Relaxed structures: SrCaIrGaO6

A uniaxial stress strained SrCaIrGaO6 along [001]. Positive strain is tensile. Indices refer to the conventional cell of the ordered crystal (Cm). The atoms and the rest of the lattice relaxed, so that the only stress is the imposed one.

SrCaIrGaO6 (Cm), -2% uniaxial strain along [001], spin-polarized, relaxed in r2SCAN (VASP):
{"group": "Cm", "cell": {"a": 9.481, "b": 5.518, "c": 5.438, "beta": 124.99}, "sites": [["Ca", "2a", 0.2509, 0, 0.7664], ["Ga", "2a", 0.0012, 0, 0.0035], ["Ir", "2a", 0.5, 0, 0.5008], ["O", "2a", 0.25, 0, 0.3357], ["O", "2a", 0.2502, 0.5, 0.689], ["O", "4b", 0.0411, 0.2397, 0.7819], ["O", "4b", 0.4579, 0.2422, 0.1985], ["Sr", "2a", 0.2498, 0.5, 0.2439]]}

SrCaIrGaO6 (Cm), -2% uniaxial strain along [001], spin-polarized, relaxed in PBEsol (VASP):
{"group": "Cm", "cell": {"a": 9.437, "b": 5.495, "c": 5.422, "beta": 124.93}, "sites": [["Ca", "2a", 0.2494, 0.5, 0.2663], ["Ga", "2a", 0.4987, 0.5, 0.0011], ["Ir", "2a", 0.0003, 0.5, 0.5009], ["O", "2a", 0.2492, 0.5, 0.8398], ["O", "2a", 0.2506, 0, 0.1856], ["O", "4b", 0.0449, 0.2584, 0.2853], ["O", "4b", 0.4561, 0.2609, 0.6963], ["Sr", "2a", 0.2499, 0, 0.743]]}

SrCaIrGaO6 (Cm), -1% uniaxial strain along [001], spin-polarized, relaxed in r2SCAN (VASP):
{"group": "Cm", "cell": {"a": 9.485, "b": 5.496, "c": 5.493, "beta": 125.32}, "sites": [["Ca", "2a", 0.2506, 0, 0.7365], ["Ga", "2a", 0.0011, 0, 0.9991], ["Ir", "2a", 0.4999, 0, 0.4995], ["O", "2a", 0.2497, 0, 0.163], ["O", "2a", 0.2505, 0.5, 0.8134], ["O", "4b", 0.0413, 0.2404, 0.3002], ["O", "4b", 0.4578, 0.2422, 0.7168], ["Sr", "2a", 0.25, 0.5, 0.2545]]}

SrCaIrGaO6 (Cm), -1% uniaxial strain along [001], spin-polarized, relaxed in PBEsol (VASP):
{"group": "Cm", "cell": {"a": 9.438, "b": 5.476, "c": 5.477, "beta": 125.27}, "sites": [["Ca", "2a", 0.2503, 0, 0.7347], ["Ga", "2a", 0.0012, 0, 0.999], ["Ir", "2a", 0.4997, 0, 0.4993], ["O", "2a", 0.2499, 0.5, 0.8169], ["O", "2a", 0.2504, 0, 0.1587], ["O", "4b", 0.0441, 0.2398, 0.304], ["O", "4b", 0.455, 0.2417, 0.7139], ["Sr", "2a", 0.2502, 0.5, 0.2558]]}

SrCaIrGaO6 (Cm), +1% uniaxial strain along [001], spin-polarized, relaxed in r2SCAN (VASP):
{"group": "Cm", "cell": {"a": 9.493, "b": 5.458, "c": 5.604, "beta": 125.95}, "sites": [["Ca", "2a", 0.2499, 0, 0.7384], ["Ga", "2a", 0.0011, 0, 0.9994], ["Ir", "2a", 0.4998, 0, 0.5001], ["O", "2a", 0.2489, 0, 0.1607], ["O", "2a", 0.2513, 0.5, 0.8173], ["O", "4b", 0.0418, 0.2418, 0.3007], ["O", "4b", 0.4576, 0.2424, 0.7153], ["Sr", "2a", 0.2503, 0.5, 0.252]]}

SrCaIrGaO6 (Cm), +1% uniaxial strain along [001], spin-polarized, relaxed in PBEsol (VASP):
{"group": "Cm", "cell": {"a": 9.444, "b": 5.44, "c": 5.588, "beta": 125.92}, "sites": [["Ca", "2a", 0.2498, 0, 0.7362], ["Ga", "2a", 0.0011, 0, 0.999], ["Ir", "2a", 0.4997, 0, 0.4998], ["O", "2a", 0.2496, 0, 0.1563], ["O", "2a", 0.251, 0.5, 0.8217], ["O", "4b", 0.0446, 0.241, 0.3049], ["O", "4b", 0.4546, 0.242, 0.7119], ["Sr", "2a", 0.2505, 0.5, 0.2534]]}

SrCaIrGaO6 (Cm), +2% uniaxial strain along [001], spin-polarized, relaxed in r2SCAN (VASP):
{"group": "Cm", "cell": {"a": 9.5, "b": 5.44, "c": 5.66, "beta": 126.26}, "sites": [["Ca", "2a", 0.2497, 0, 0.7391], ["Ga", "2a", 0.001, 0, 0.9994], ["Ir", "2a", 0.4998, 0, 0.5004], ["O", "2a", 0.2485, 0, 0.1598], ["O", "2a", 0.2517, 0.5, 0.8193], ["O", "4b", 0.042, 0.2424, 0.3012], ["O", "4b", 0.4574, 0.2425, 0.7144], ["Sr", "2a", 0.2505, 0.5, 0.2509]]}

SrCaIrGaO6 (Cm), +2% uniaxial strain along [001], spin-polarized, relaxed in PBEsol (VASP):
{"group": "Cm", "cell": {"a": 9.448, "b": 5.424, "c": 5.643, "beta": 126.23}, "sites": [["Ca", "2a", 0.2494, 0, 0.7368], ["Ga", "2a", 0.001, 0, 0.9989], ["Ir", "2a", 0.4998, 0, 0.5001], ["O", "2a", 0.2492, 0, 0.1553], ["O", "2a", 0.2515, 0.5, 0.8239], ["O", "4b", 0.0448, 0.2416, 0.3055], ["O", "4b", 0.4544, 0.2421, 0.7108], ["Sr", "2a", 0.2507, 0.5, 0.2523]]}

SrCaIrGaO6 (Cm), +2% uniaxial strain along [001], other dimensions held, spin-polarized, relaxed in r2SCAN (VASP):
{"group": "Cm", "cell": {"a": 9.552, "b": 5.476, "c": 5.66, "beta": 126.18}, "sites": [["Ca", "2a", 0.25, 0, 0.7384], ["Ga", "2a", 0.001, 0, 0.9993], ["Ir", "2a", 0.4999, 0, 0.5003], ["O", "2a", 0.2488, 0, 0.161], ["O", "2a", 0.2515, 0.5, 0.818], ["O", "4b", 0.0417, 0.2425, 0.3012], ["O", "4b", 0.4577, 0.2422, 0.7146], ["Sr", "2a", 0.2503, 0.5, 0.2514]]}

SrCaIrGaO6 (Cm), +2% uniaxial strain along [001], other dimensions held, spin-polarized, relaxed in PBEsol (VASP):
{"group": "Cm", "cell": {"a": 9.505, "b": 5.458, "c": 5.643, "beta": 126.14}, "sites": [["Ca", "2a", 0.2498, 0, 0.7361], ["Ga", "2a", 0.0009, 0, 0.9986], ["Ir", "2a", 0.4998, 0, 0.5], ["O", "2a", 0.2496, 0, 0.1567], ["O", "2a", 0.251, 0.5, 0.8225], ["O", "4b", 0.0446, 0.2417, 0.3055], ["O", "4b", 0.4546, 0.2417, 0.7111], ["Sr", "2a", 0.2505, 0.5, 0.2529]]}
